Relaxed structures from a DFT study of the reaction O-H* + HfCl4 → O-HfCl3* + HCl (first ligand exchange) on amorphous InGaZnO4 with 6.9 OH per nm²

They can include metastable forms and reference structures, such as a clean host or a free molecule. Learned potentials proposed many of the starting structures, and made any amorphous part.

A slab (Cl3Ga12H13HfIn12O55Zn12), relaxed in r2SCAN+rVV10 with the first 49 atoms held:
108
Lattice="10.829 0 0 0.3179 10.7511 0 0 0 27.5" pbc="T T F"
H 6.159 1.301 6.038
H 9.985 6.903 6
O 6.706 1.677 6.732
H 1.832 8.44 6.737
O 10.09 6.826 6.95
O 8.868 9.608 7.05
H 6.772 5.285 7.134
O 2.513 8.651 7.381
H 3.297 10.146 7.561
Zn 3.717 7.121 7.902
Zn 6.086 3.032 8.03
O 6.423 4.947 7.963
O 2.601 5.678 8.016
In 7.698 0.346 8.124
Zn 0.766 6.134 8.088
Ga 9.493 8.29 8.071
O 3.888 10.652 8.162
O 5.386 7.717 8.442
O 4.489 2.702 9.114
O 0.259 7.92 9.051
O 1.716 3.176 9.243
Zn 1.709 9.127 9.236
Ga 4.83 9.322 9.173
O 7.258 2.042 9.269
In 2.622 1.39 9.402
H 9.552 5.044 9.396
O 10.501 5.272 9.447
O 8.415 7.617 9.45
O 6.345 10.305 9.376
In 3.377 4.463 9.578
In 6.727 6.307 9.645
O 9.246 10.39 9.787
O 0.994 0.127 9.881
O 3.435 8.628 10.243
In 5.629 1.426 10.6
O 8.09 4.944 10.619
O 4.987 5.459 10.582
Ga 10.218 0.599 10.681
O 9.913 2.411 10.734
Zn 8.079 2.971 10.749
In 10.23 7.105 10.838
In 7.68 9.351 10.783
In 0.573 3.853 10.89
O 3.678 0.929 11.12
O 2.184 5.177 11.183
Zn 4.381 7.154 11.381
O 6.286 7.765 11.385
O 6.467 2.804 11.964
Zn 2.419 8.978 11.968
O 0.542 8.529 11.879
O 6.544 0.064 11.984
Zn 5.713 4.585 12.244
O 10.424 5.537 12.195
O 1.532 2.331 12.271
Ga 8.702 4.988 12.443
O 9.992 0.353 12.534
O 8.73 8.304 12.469
Ga 2.937 1.216 12.833
O 3.298 7.37 12.897
Ga 7.069 7.536 13.067
Ga 10.22 9.345 13.081
O 8.931 3.316 13.174
O 7.184 5.718 13.191
In 2.289 5.455 13.267
O 2.997 10.168 13.329
O 4.256 4.666 13.542
In 6.527 1.269 13.615
In 10.754 2.18 13.622
O 4.399 1.723 13.909
Zn 4.101 8.602 14.208
O 6.006 8.411 14.256
O 1.063 4.035 14.558
Ga 4.787 3.377 14.693
O 1.208 6.593 14.716
O 10.666 9.536 14.844
O 1.42 1.25 14.863
O 6.594 3 14.917
Zn 1.741 10.125 14.939
Ga 8.367 3.46 14.983
O 7.755 10.736 14.994
H 1.725 7.309 15.159
O 9.117 5.093 15.348
O 9.571 2.157 15.454
O 2.732 8.596 15.609
Ga 0.18 5.351 15.713
Ga 6.872 9.274 15.663
Zn 9.162 0.352 15.795
In 1.885 2.728 16.166
O 3.811 3.619 16.249
O 8.161 8.086 16.159
Zn 10.191 8.488 16.46
Ga 8.493 6.329 16.638
H 2.963 8.624 16.553
O 5.453 9.829 16.672
H 4.33 3.249 17
O 10.321 6.67 16.959
O 0.759 4.186 17.153
O 10.212 10.215 17.352
O 7.27 5.371 17.508
O 2.645 1.231 17.593
H 1.882 0.692 17.853
H 0.833 4.545 18.041
Cl 5.606 2.069 18.102
Hf 4.669 10.738 18.117
H 6.757 5.852 18.162
H 9.787 10.299 18.209
Cl 2.804 9.209 18.643
Cl 5.859 9.988 20.01

A slab (Cl3Ga12H13HfIn12O55Zn12), relaxed in r2SCAN+rVV10 with the first 49 atoms held:
108
Lattice="10.829 0 0 0.3179 10.7511 0 0 0 27.5" pbc="T T F"
H 6.159 1.301 6.038
H 9.985 6.903 6
O 6.706 1.677 6.732
H 1.831 8.44 6.737
O 10.09 6.826 6.95
O 8.868 9.608 7.05
H 6.772 5.285 7.134
O 2.513 8.651 7.381
H 3.297 10.146 7.561
Zn 3.717 7.121 7.902
Zn 6.086 3.032 8.03
O 6.423 4.947 7.963
O 2.601 5.678 8.016
In 7.698 0.346 8.124
Zn 0.766 6.134 8.088
Ga 9.493 8.29 8.071
O 3.888 10.652 8.162
O 5.386 7.717 8.442
O 4.489 2.702 9.114
O 0.259 7.92 9.051
O 1.716 3.176 9.243
Zn 1.709 9.127 9.236
Ga 4.83 9.322 9.173
O 7.258 2.042 9.269
In 2.622 1.39 9.402
H 9.552 5.044 9.396
O 10.501 5.272 9.447
O 6.345 10.305 9.376
O 8.415 7.617 9.45
In 3.377 4.463 9.578
In 6.727 6.307 9.645
O 9.246 10.389 9.787
O 0.994 0.127 9.881
O 3.435 8.629 10.243
In 5.629 1.426 10.6
O 8.09 4.944 10.619
O 4.987 5.459 10.582
Ga 10.218 0.599 10.681
O 9.913 2.411 10.734
Zn 8.079 2.971 10.749
In 10.23 7.105 10.838
In 7.68 9.351 10.783
In 0.573 3.853 10.89
O 3.678 0.929 11.12
O 2.184 5.177 11.183
Zn 4.381 7.154 11.381
O 6.287 7.765 11.385
O 6.467 2.804 11.964
Zn 2.419 8.977 11.968
O 0.561 8.511 11.878
O 6.586 0.076 11.972
O 1.537 2.364 12.125
O 10.401 5.541 12.21
Zn 5.673 4.571 12.287
Ga 8.679 4.984 12.43
O 9.962 0.348 12.522
O 8.758 8.324 12.454
Ga 2.895 1.192 12.868
O 3.301 7.315 12.901
Ga 7.105 7.543 13.081
Ga 10.274 9.343 13.08
O 8.922 3.327 13.218
O 7.188 5.72 13.215
In 2.305 5.421 13.273
O 3.054 10.104 13.326
In 10.756 2.179 13.46
In 6.516 1.241 13.606
O 4.25 4.588 13.632
O 4.44 1.658 13.89
O 6 8.51 14.183
Zn 4.088 8.599 14.16
O 1.639 1.333 14.456
O 0.954 4.044 14.551
Ga 4.741 3.256 14.77
O 1.309 6.571 14.794
O 10.79 9.622 14.826
O 6.602 2.91 15
Ga 8.394 3.336 15.013
O 7.413 0.019 15.079
H 1.837 7.292 15.211
Zn 1.879 10.298 15.187
O 9.723 2.083 15.431
O 8.37 7.893 15.515
Ga 7.033 9.166 15.561
O 9.112 4.862 15.697
O 2.83 8.649 15.682
Zn 9.215 0.296 15.752
Ga 0.243 5.338 15.777
In 1.544 2.553 16.104
Zn 10.31 8.415 16.241
O 3.635 3.206 16.279
Cl 5.971 5.807 16.42
Ga 8.512 6.369 16.537
H 3.134 8.549 16.592
H 3.691 4.002 16.822
O 10.356 6.676 16.942
O 1.41 0.664 17.001
O 6.11 9.016 17.14
O 1.02 4.274 17.197
O 9.944 10.02 17.362
H 0.662 0.427 17.564
H 0.644 4.366 18.076
H 9.292 9.974 18.067
O 7.819 6.649 18.296
Hf 5.89 7.551 18.268
Cl 3.556 7.106 18.518
H 8.483 6.944 18.931
Cl 6.426 8.354 20.428
